Relaxed crystal structures

Ni3ZnN (Pm-3m), relaxed in PBEsol:
{"group": "Pm-3m", "cell": {"a": 3.71}, "sites": [["Zn", "1a", 0, 0, 0], ["Ni", "3c", 0, 0.5, 0.5], ["N", "1b", 0.5, 0.5, 0.5]]}

Ni3CuN (Pm-3m), no spin, relaxed in r2SCAN:
{"group": "Pm-3m", "cell": {"a": 3.698}, "sites": [["Cu", "1a", 0, 0, 0], ["Ni", "3c", 0, 0.5, 0.5], ["N", "1b", 0.5, 0.5, 0.5]]}

Mo3N4 (Pm-3m), relaxed in PBEsol:
{"group": "Pm-3m", "cell": {"a": 4.164}, "sites": [["Mo", "3c", 0, 0.5, 0.5], ["N", "3d", 0.5, 0, 0], ["N", "1b", 0.5, 0.5, 0.5]]}

TcN (Pm-3m), relaxed in r2SCAN:
{"group": "Pm-3m", "cell": {"a": 4.018}, "sites": [["Tc", "3c", 0, 0.5, 0.5], ["N", "3d", 0.5, 0, 0]]}

Ni24Zn8N7 (Pm-3m), relaxed in r2SCAN:
{"group": "Pm-3m", "cell": {"a": 7.405}, "sites": [["Zn", "8g", 0.2464, 0.2464, 0.2464], ["Ni", "6e", 0.2429, 0, 0], ["Ni", "12h", 0.2489, 0.5, 0], ["Ni", "6f", 0.2498, 0.5, 0.5], ["N", "3d", 0.5, 0, 0], ["N", "3c", 0, 0.5, 0.5], ["N", "1b", 0.5, 0.5, 0.5]]}

Co3ZnN (Pm-3m), no spin, relaxed in r2SCAN:
{"group": "Pm-3m", "cell": {"a": 3.681}, "sites": [["Zn", "1a", 0, 0, 0], ["Co", "3c", 0, 0.5, 0.5], ["N", "1b", 0.5, 0.5, 0.5]]}

Ni9Cu3Zn4N4 (Pm-3m), relaxed in r2SCAN:
{"group": "Pm-3m", "cell": {"a": 7.512}, "sites": [["Zn", "8g", 0.2593, 0.2593, 0.2593], ["Cu", "6e", 0.2522, 0, 0], ["Ni", "12h", 0.2501, 0.5, 0], ["Ni", "6f", 0.2496, 0.5, 0.5], ["N", "1a", 0, 0, 0], ["N", "3d", 0.5, 0, 0], ["N", "3c", 0, 0.5, 0.5], ["N", "1b", 0.5, 0.5, 0.5]]}

Ni6CuZnN2 (Pm-3m), relaxed in r2SCAN:
{"group": "Pm-3m", "cell": {"a": 7.423}, "sites": [["Cu", "1a", 0, 0, 0], ["Cu", "3d", 0.5, 0, 0], ["Zn", "3c", 0, 0.5, 0.5], ["Zn", "1b", 0.5, 0.5, 0.5], ["Ni", "12i", 0, 0.2511, 0.2511], ["Ni", "12j", 0.5, 0.2508, 0.2508], ["N", "8g", 0.2489, 0.2489, 0.2489]]}

Ni6CuZnN2 (Pm-3m), relaxed in PBEsol:
{"group": "Pm-3m", "cell": {"a": 7.394}, "sites": [["Cu", "1a", 0, 0, 0], ["Cu", "3d", 0.5, 0, 0], ["Zn", "3c", 0, 0.5, 0.5], ["Zn", "1b", 0.5, 0.5, 0.5], ["Ni", "12i", 0, 0.251, 0.251], ["Ni", "12j", 0.5, 0.2508, 0.2508], ["N", "8g", 0.2489, 0.2489, 0.2489]]}
